Relaxed structures: P213 ZrOS(110) on I-42d CuGaS2(101)

2 cells of ZrOS(110) on 3 of CuGaS2(101), with [1-1-1] along [1-3-1]; the film is strained by +2.8% and −1.4% in the plane and −0.5% along its normal. The learned potential PET-MAD placed the film on the substrate, for up to three pairs of terminations. DFT then relaxed up to 6 Å on each side of the interface, with the rest of the substrate held and the rest of the film rigid, and the same atoms of each slab alone.

The interface (30 Cu, 30 Ga, 40 O, 100 S and 40 Zr atoms), relaxed in r2SCAN+rVV10:
240
Lattice="7.9583 5.8653 0 -7.9583 5.8653 0 0 0 57.6" pbc="T T F"
S -6.631 5.031 7.164
S -1.326 5.031 7.164
S 3.98 5.031 7.164
S 1.266 2.735 8.151
S -1.387 8.601 8.151
S 3.919 8.601 8.151
Ga -5.686 6.636 8.289
Ga -0.381 6.636 8.289
Ga 4.925 6.636 8.289
Ga -2.661 4.394 8.843
Ga 2.645 4.394 8.843
Ga -0.008 10.259 8.843
S -3.904 6.236 9.572
S 1.401 6.236 9.572
S 6.707 6.236 9.572
Cu 0.099 2.175 10.032
Cu -2.554 8.04 10.032
Cu 2.752 8.04 10.032
S -1.339 3.873 10.673
S 3.967 3.873 10.673
S 1.314 9.738 10.673
Cu -5.339 5.646 11.254
Cu -0.033 5.646 11.254
Cu 5.272 5.646 11.254
S 1.327 1.569 11.866
S -1.326 7.435 11.866
S 3.98 7.435 11.866
Ga -2.653 3.332 12.456
Ga 2.653 3.332 12.456
Ga 0 9.197 12.456
S -3.982 5.098 13.047
S 1.324 5.098 13.047
S 6.629 5.098 13.047
Ga 0 0.999 13.638
Ga -2.653 6.865 13.638
Ga 2.653 6.865 13.638
S -1.326 2.767 14.232
S -3.979 8.632 14.232
S 1.326 8.632 14.232
Cu -5.306 4.532 14.821
Cu 0 4.532 14.821
Cu 5.306 4.532 14.821
S -6.629 6.298 15.413
S -1.324 6.298 15.413
S 3.982 6.298 15.413
Cu -2.653 2.199 16.004
Cu 2.653 2.199 16.004
Cu 0 8.065 16.004
S -3.979 3.964 16.594
S 1.326 3.964 16.594
S -1.326 9.83 16.594
Ga -2.653 5.732 17.187
Ga 2.653 5.732 17.187
Ga 0 11.597 17.187
S -1.329 1.633 17.779
S -3.982 7.498 17.779
S 1.324 7.498 17.779
Ga 0 3.399 18.37
Ga -2.653 9.264 18.37
Ga 2.653 9.264 18.37
S -6.632 5.166 18.964
S -1.326 5.166 18.964
S 3.979 5.166 18.964
Cu -5.306 6.931 19.553
Cu 0 6.932 19.553
Cu 5.306 6.931 19.553
S 1.329 2.832 20.145
S -1.324 8.698 20.145
S 3.982 8.698 20.145
Cu -2.653 4.599 20.736
Cu 2.653 4.599 20.736
Cu 0 10.464 20.736
S -3.979 6.364 21.326
S 1.326 6.364 21.326
S 6.632 6.364 21.326
Ga 0 2.266 21.919
Ga -2.653 8.131 21.919
Ga 2.653 8.131 21.919
S -1.329 4.032 22.511
S 3.977 4.032 22.511
S 1.324 9.898 22.511
Ga -5.306 5.798 23.102
Ga 0 5.798 23.102
Ga 5.306 5.799 23.102
S 1.326 1.701 23.696
S -1.326 7.566 23.696
S 3.979 7.566 23.696
Cu -2.653 3.466 24.285
Cu 2.653 3.466 24.285
Cu 0 9.331 24.285
S -3.961 5.225 24.862
S 1.343 5.225 24.869
S 6.64 5.256 24.86
Cu 0.045 1.125 25.5
Cu -2.68 7.023 25.461
Cu 2.665 6.989 25.481
S 1.331 8.751 26.033
S -1.34 2.851 26.051
S 3.976 2.937 26.078
Ga -5.252 4.615 26.648
Ga 0.012 4.61 26.615
Ga 5.281 4.723 26.618
S -1.346 6.355 27.197
S -6.477 6.467 27.206
S 3.917 6.427 27.316
Ga -0.118 8.219 27.729
Ga -2.591 2.235 27.882
Ga 2.772 2.351 27.963
S -1.162 10.172 28.254
S -3.983 3.992 28.454
S 1.255 4.087 28.476
Cu 2.385 6.047 28.92
Cu -2.498 5.659 29.054
Cu -7.578 5.934 29.115
S -3.579 7.663 29.476
S -1.204 1.647 29.616
S 0.894 7.755 29.657
Cu -0.566 3.839 29.829
Cu -2.488 9.526 29.917
Cu 2.321 9.492 30.006
S -6.021 5.761 30.847
S -2.026 4.872 31.199
S 2.463 5.754 31.181
Zr -0.091 6.365 31.734
O 2.899 2.793 31.84
S 5.538 4.836 31.768
O 3.215 8.802 31.751
Zr -0.37 0.405 31.909
Zr -3.774 7.251 32.084
O -1.656 7.701 32.251
Zr 4.206 7.194 32.436
O -1.742 1.884 32.509
O 0.36 4.658 32.902
O 0.279 10.457 32.934
Zr -5.622 4.192 33.047
Zr 2.385 4.162 33.159
O -4.421 5.831 33.52
S 0.914 1.804 33.729
Zr -1.1 3.413 33.711
S 0.981 7.696 33.695
Zr -1.161 9.176 33.668
O 3.534 5.842 33.84
S -3.639 8.605 34.386
S -3.688 2.88 34.466
S -1.673 5.743 34.988
S 6.301 5.728 35.033
Zr -4.239 6.288 35.648
O -0.921 2.898 35.7
S -6.306 4.798 35.672
O -0.899 8.752 35.693
S 1.615 4.773 35.75
Zr 3.731 6.302 35.793
Zr 0.28 1.274 36.285
Zr 0.283 7.14 36.287
O 2.287 1.762 36.468
O 2.287 7.627 36.468
O -3.648 4.698 36.955
O 4.31 4.698 36.955
Zr -1.643 4.212 37.14
Zr -1.643 10.077 37.14
Zr 2.865 3.366 37.684
O -0.437 5.815 37.729
O 7.521 5.815 37.729
S -2.997 7.716 37.703
S 4.961 7.716 37.703
Zr 2.865 9.231 37.684
S 0.3 2.792 38.382
S 0.3 8.657 38.382
S -5.645 5.729 39.047
S 2.313 5.729 39.047
Zr -0.247 0.434 39.745
O 3.054 2.888 39.698
S -2.341 4.783 39.728
S 5.618 4.783 39.728
Zr -0.247 6.299 39.745
O 3.054 8.753 39.698
Zr -3.7 7.144 40.289
Zr 4.258 7.144 40.289
O -1.693 1.762 40.482
O -1.693 7.627 40.482
O 0.331 4.698 40.969
O 0.331 10.564 40.969
Zr -5.622 4.212 41.154
Zr 2.336 4.212 41.154
S 0.982 1.851 41.717
Zr -1.114 3.366 41.698
O -4.416 5.815 41.744
O 3.542 5.815 41.744
S 0.982 7.716 41.717
Zr -1.114 9.231 41.698
S -3.679 2.792 42.396
S -3.679 8.657 42.396
S -1.666 5.729 43.061
S 6.292 5.729 43.061
O -0.925 2.888 43.712
S -6.32 4.783 43.742
S 1.639 4.783 43.742
O -0.925 8.753 43.712
Zr -4.227 6.299 43.759
Zr 3.732 6.299 43.759
Zr 0.279 1.278 44.303
Zr 0.279 7.144 44.303
O 2.287 1.762 44.496
O 2.287 7.627 44.496
O -3.648 4.698 44.984
O 4.31 4.698 44.984
Zr -1.643 4.212 45.168
Zr -1.643 10.077 45.168
Zr 2.891 3.349 45.71
S -3.001 7.711 45.723
S 4.958 7.711 45.723
Zr 2.891 9.214 45.71
O -0.418 5.823 45.756
O 7.54 5.823 45.756
S 0.307 2.818 46.456
S 0.307 8.683 46.456
S -5.644 5.719 47.037
S 2.314 5.719 47.037
O 3.074 2.887 47.743
S -2.31 4.798 47.693
S 5.648 4.798 47.693
O 3.074 8.753 47.743
Zr -0.167 0.435 47.774
Zr -0.167 6.3 47.774
O -1.705 1.644 48.44
Zr -3.776 7.096 48.435
Zr 4.183 7.096 48.435
O -1.705 7.509 48.44
Zr -5.579 4.237 49.138
Zr 2.379 4.237 49.138
O 0.325 4.863 49.175
O 0.325 10.729 49.175
Zr -1.142 3.312 49.394
Zr -1.142 9.177 49.394
O -4.516 5.784 49.714
O 3.443 5.784 49.714
S 0.914 2.042 49.928
S 0.914 7.908 49.928
S -3.425 2.937 50.451
S -3.425 8.802 50.451

The strained slab of P213 ZrOS(110) alone (40 O, 40 S and 40 Zr atoms), relaxed in r2SCAN+rVV10:
120
Lattice="7.9583 5.8653 0 -7.9583 5.8653 0 0 0 33.6" pbc="T T F"
S -5.891 5.833 7.091
S 2.067 5.833 7.091
S -2.268 4.917 7.606
S 5.69 4.917 7.606
O 3.174 2.806 7.809
O 3.174 8.671 7.809
Zr -0.202 0.312 8.134
Zr -0.202 6.177 8.134
O -1.674 1.868 8.362
Zr -3.725 7.114 8.378
Zr 4.233 7.114 8.378
O -1.674 7.733 8.362
Zr -5.528 4.112 9.074
Zr 2.43 4.112 9.074
O 0.356 4.53 9.096
O 0.356 10.395 9.096
Zr -1.178 3.31 9.747
Zr -1.178 9.175 9.747
S 0.973 1.815 9.829
O -4.414 5.773 9.78
O 3.544 5.773 9.779
S 0.973 7.68 9.829
S -3.658 2.745 10.488
S -3.658 8.61 10.488
S -1.648 5.716 11.068
S 6.31 5.716 11.068
O -0.92 2.857 11.769
S -6.299 4.742 11.798
S 1.66 4.742 11.798
Zr -4.231 6.243 11.803
Zr 3.728 6.243 11.803
O -0.92 8.722 11.769
Zr 0.301 1.247 12.369
Zr 0.301 7.112 12.369
O 2.308 1.723 12.543
O 2.308 7.588 12.543
O -3.626 4.66 13.031
O 4.332 4.66 13.031
Zr -1.621 4.173 13.216
Zr -1.621 10.039 13.216
Zr 2.887 3.327 13.76
O -0.416 5.777 13.805
O 7.543 5.777 13.805
S -2.975 7.678 13.779
S 4.983 7.678 13.779
Zr 2.887 9.193 13.76
S 0.321 2.753 14.458
S 0.321 8.619 14.458
S -5.624 5.69 15.123
S 2.335 5.69 15.123
Zr -0.226 0.395 15.821
O 3.076 2.849 15.774
S -2.319 4.744 15.803
S 5.639 4.744 15.803
Zr -0.226 6.261 15.821
O 3.076 8.714 15.774
Zr -3.679 7.105 16.365
Zr 4.28 7.105 16.365
O -1.671 1.723 16.558
O -1.671 7.588 16.558
O 0.353 4.66 17.045
O 0.353 10.525 17.045
Zr -5.6 4.173 17.23
Zr 2.358 4.173 17.23
S 1.004 1.812 17.793
Zr -1.092 3.327 17.774
O -4.395 5.777 17.819
O 3.564 5.777 17.819
S 1.004 7.678 17.793
Zr -1.092 9.193 17.774
S -3.658 2.753 18.472
S -3.658 8.619 18.472
S -1.645 5.69 19.137
S 6.314 5.69 19.137
O -0.903 2.849 19.788
S -6.298 4.744 19.817
S 1.66 4.744 19.817
Zr -4.205 6.261 19.835
Zr 3.753 6.261 19.835
O -0.903 8.714 19.788
Zr 0.3 1.24 20.379
Zr 0.3 7.105 20.379
O 2.308 1.723 20.572
O 2.308 7.588 20.572
O -3.626 4.66 21.059
O 4.332 4.66 21.059
Zr -1.621 4.173 21.244
Zr -1.621 10.039 21.244
Zr 2.912 3.31 21.786
O -0.397 5.785 21.832
O 7.562 5.785 21.832
S -2.979 7.673 21.799
S 4.979 7.673 21.799
Zr 2.912 9.175 21.786
S 0.329 2.779 22.532
S 0.329 8.644 22.532
S -5.622 5.68 23.113
S 2.336 5.68 23.113
O 3.096 2.849 23.819
S -2.288 4.759 23.769
S 5.67 4.759 23.769
O 3.096 8.714 23.819
Zr -0.145 0.396 23.85
Zr -0.145 6.261 23.85
O -1.684 1.605 24.516
Zr -3.754 7.057 24.511
Zr 4.204 7.057 24.511
O -1.684 7.471 24.516
Zr -5.558 4.199 25.214
Zr 2.401 4.199 25.214
O 0.347 4.825 25.251
O 0.347 10.69 25.251
Zr -1.12 3.273 25.47
Zr -1.12 9.139 25.47
O -4.494 5.745 25.79
O 3.464 5.745 25.79
S 0.935 2.004 26.004
S 0.935 7.869 26.004
S -3.404 2.898 26.527
S -3.404 8.764 26.527

The interface (30 Cu, 30 Ga, 40 O, 100 S and 40 Zr atoms), relaxed in r2SCAN+rVV10:
240
Lattice="7.9583 5.8653 0 -7.9583 5.8653 0 0 0 57.6" pbc="T T F"
S -1.647 1.563 7.011
S -4.299 7.428 7.011
S 1.006 7.428 7.011
Cu -0.073 0.267 7.565
Cu -2.726 6.132 7.565
Cu 2.58 6.132 7.565
Cu -0.305 2.854 8.217
Cu -2.958 8.719 8.217
Cu 2.348 8.719 8.217
S -6.537 4.95 8.517
S -1.231 4.95 8.517
S 4.074 4.95 8.517
Ga -5.22 6.821 8.968
Ga 0.085 6.821 8.968
Ga 5.391 6.821 8.968
S 1.361 2.685 9.674
S -1.292 8.55 9.674
S 4.013 8.55 9.674
Ga -2.66 4.486 10.263
Ga 2.645 4.486 10.263
Ga -0.008 10.351 10.263
S -3.987 6.245 10.848
S 1.318 6.245 10.848
S 6.624 6.245 10.848
Cu 0.001 2.138 11.425
Cu -2.652 8.004 11.425
Cu 2.654 8.004 11.425
S -1.324 3.899 12.024
S 3.982 3.899 12.024
S 1.329 9.764 12.024
Cu -5.306 5.665 12.616
Cu 0 5.665 12.616
Cu 5.306 5.665 12.616
S 1.326 1.565 13.205
S -1.326 7.43 13.205
S 3.979 7.43 13.205
Ga -2.653 3.332 13.799
Ga 2.653 3.332 13.799
Ga 0 9.197 13.799
S -3.982 5.098 14.39
S 1.324 5.098 14.39
S 6.629 5.098 14.39
Ga 0 0.999 14.982
Ga -2.653 6.865 14.982
Ga 2.653 6.865 14.982
S -1.326 2.767 15.575
S -3.979 8.632 15.575
S 1.326 8.632 15.575
Cu -5.306 4.532 16.165
Cu 0 4.532 16.165
Cu 5.306 4.532 16.165
S -6.629 6.298 16.756
S -1.324 6.298 16.756
S 3.982 6.298 16.756
Cu -2.653 2.199 17.348
Cu 2.653 2.199 17.348
Cu 0 8.065 17.348
S -3.979 3.964 17.937
S 1.326 3.964 17.937
S -1.326 9.83 17.937
Ga -2.653 5.732 18.53
Ga 2.653 5.732 18.53
Ga 0 11.597 18.53
S -1.329 1.633 19.122
S -3.982 7.498 19.122
S 1.324 7.498 19.122
Ga 0 3.399 19.713
Ga -2.653 9.264 19.713
Ga 2.653 9.264 19.713
S -6.632 5.166 20.307
S -1.326 5.166 20.307
S 3.979 5.166 20.307
Cu -5.306 6.931 20.896
Cu 0 6.932 20.896
Cu 5.306 6.931 20.896
S 1.329 2.832 21.488
S -1.324 8.698 21.488
S 3.982 8.698 21.488
Cu -2.653 4.599 22.079
Cu 2.653 4.599 22.079
Cu 0 10.464 22.079
S -3.979 6.364 22.669
S 1.326 6.364 22.669
S 6.632 6.364 22.669
Ga 0 2.266 23.262
Ga -2.653 8.131 23.262
Ga 2.653 8.131 23.262
S -1.329 4.032 23.854
S 3.977 4.032 23.854
S 1.324 9.898 23.854
Ga 0.012 5.793 24.449
Ga 5.304 5.808 24.439
Ga -5.282 5.775 24.46
S 1.326 1.659 25.023
S -1.317 7.555 25.04
S 3.983 7.583 25.041
Cu -2.615 3.457 25.639
Cu 2.606 3.457 25.595
Cu 0.006 9.329 25.648
S 6.582 5.211 26.232
S 1.368 5.273 26.212
S -3.986 5.167 26.253
Cu 0.088 1.008 26.837
Cu -2.594 6.895 26.815
Cu 2.65 7.061 26.831
S -1.105 2.926 27.261
S -4.005 8.634 27.299
S 1.274 8.782 27.495
Ga 4.993 4.739 27.832
Ga 0.081 4.746 28.048
Ga -5.28 4.646 28.09
S 3.984 6.576 28.612
S -6.677 6.316 28.683
S -1.387 6.362 28.669
Ga -2.413 2.307 28.964
Ga -0.321 8.294 29.036
Ga 2.589 2.24 29.064
S 1.735 4.261 29.571
S -3.673 4.081 29.682
S -1.794 9.979 29.664
S -0.918 2.39 30.827
S -4.753 7.654 31.328
S -0.066 8.338 31.329
O -7.351 5.497 31.892
S 2.979 7.47 31.911
Zr -2.67 8.987 31.902
O 0.382 5.36 31.966
Zr -3.02 3.029 32.095
Zr 1.723 3.978 32.257
O 3.776 4.507 32.391
O -4.327 4.606 32.569
Zr 1.653 9.838 32.592
O -2.232 7.26 32.968
Zr -0.236 0.907 33.111
O 5.685 7.248 33.14
Zr -0.176 6.694 33.279
O 0.917 2.593 33.599
Zr 4.23 5.996 33.799
S -1.595 10.318 33.83
S -1.664 4.443 33.872
Zr -3.678 6.045 33.857
O 0.913 8.447 33.953
S 1.751 5.353 34.535
S -6.266 5.508 34.61
S -4.264 8.369 35.099
S 3.703 8.381 35.165
S -0.93 1.557 35.807
Zr 1.117 3.037 35.774
O -3.508 5.524 35.835
O 4.481 5.526 35.824
S -0.982 7.386 35.87
Zr 1.129 8.916 35.909
Zr -2.304 3.898 36.425
Zr -2.306 9.771 36.419
O -0.303 4.386 36.596
O -0.303 10.251 36.596
O 1.721 1.458 37.084
O 1.721 7.323 37.084
Zr -4.232 6.837 37.269
Zr 3.726 6.837 37.269
S -5.587 4.476 37.832
S 2.372 4.476 37.832
Zr -7.683 5.99 37.813
Zr 0.276 5.99 37.813
O -3.027 2.575 37.858
O -3.027 8.44 37.858
S -2.29 5.417 38.511
S 5.669 5.417 38.511
S -0.277 2.488 39.176
S -0.277 8.353 39.176
O 0.465 5.512 39.827
O 0.465 11.378 39.827
Zr -2.837 3.058 39.874
S -4.93 7.408 39.856
S 3.028 7.408 39.856
Zr -2.837 8.924 39.874
Zr 1.668 3.903 40.418
Zr 1.668 9.768 40.418
O -4.282 4.386 40.611
O 3.676 4.386 40.611
O -2.258 7.323 41.098
O 5.7 7.323 41.098
Zr -0.253 0.971 41.283
Zr -0.253 6.837 41.283
S -1.607 4.476 41.846
Zr -3.704 5.99 41.827
Zr 4.255 5.99 41.827
S -1.607 10.341 41.846
O 0.952 2.575 41.873
O 0.952 8.44 41.873
S -6.269 5.417 42.525
S 1.689 5.417 42.525
S -4.256 8.353 43.19
S 3.703 8.353 43.19
O -3.514 5.512 43.841
O 4.444 5.512 43.841
S -0.951 1.542 43.871
Zr 1.142 3.058 43.888
S -0.951 7.408 43.871
Zr 1.142 8.924 43.888
Zr -2.311 3.903 44.432
Zr -2.311 9.768 44.432
O -0.303 4.386 44.625
O -0.303 10.251 44.625
O 1.721 1.458 45.113
O 1.721 7.323 45.113
Zr -4.232 6.837 45.297
Zr 3.726 6.837 45.297
Zr -7.657 5.973 45.839
Zr 0.301 5.973 45.839
O -3.008 2.583 45.885
S -5.59 4.471 45.852
S 2.368 4.471 45.852
O -3.008 8.448 45.885
S -2.283 5.442 46.585
S 5.676 5.442 46.585
S -0.275 2.478 47.166
S -0.275 8.343 47.166
S -4.899 7.422 47.822
S 3.059 7.422 47.822
Zr -2.756 3.059 47.903
O -7.473 5.512 47.872
O 0.485 5.512 47.872
Zr -2.756 8.925 47.903
Zr 1.593 3.855 48.564
O -4.295 4.269 48.569
O 3.663 4.269 48.569
Zr 1.593 9.721 48.564
Zr -0.21 0.997 49.267
Zr -0.21 6.862 49.267
O -2.264 7.488 49.304
O 5.694 7.488 49.304
Zr -3.731 5.936 49.523
Zr 4.227 5.936 49.523
O 0.853 2.543 49.843
O 0.853 8.408 49.843
S -1.676 4.667 50.057
S 6.282 4.667 50.057
S -6.015 5.561 50.58
S 1.943 5.561 50.58
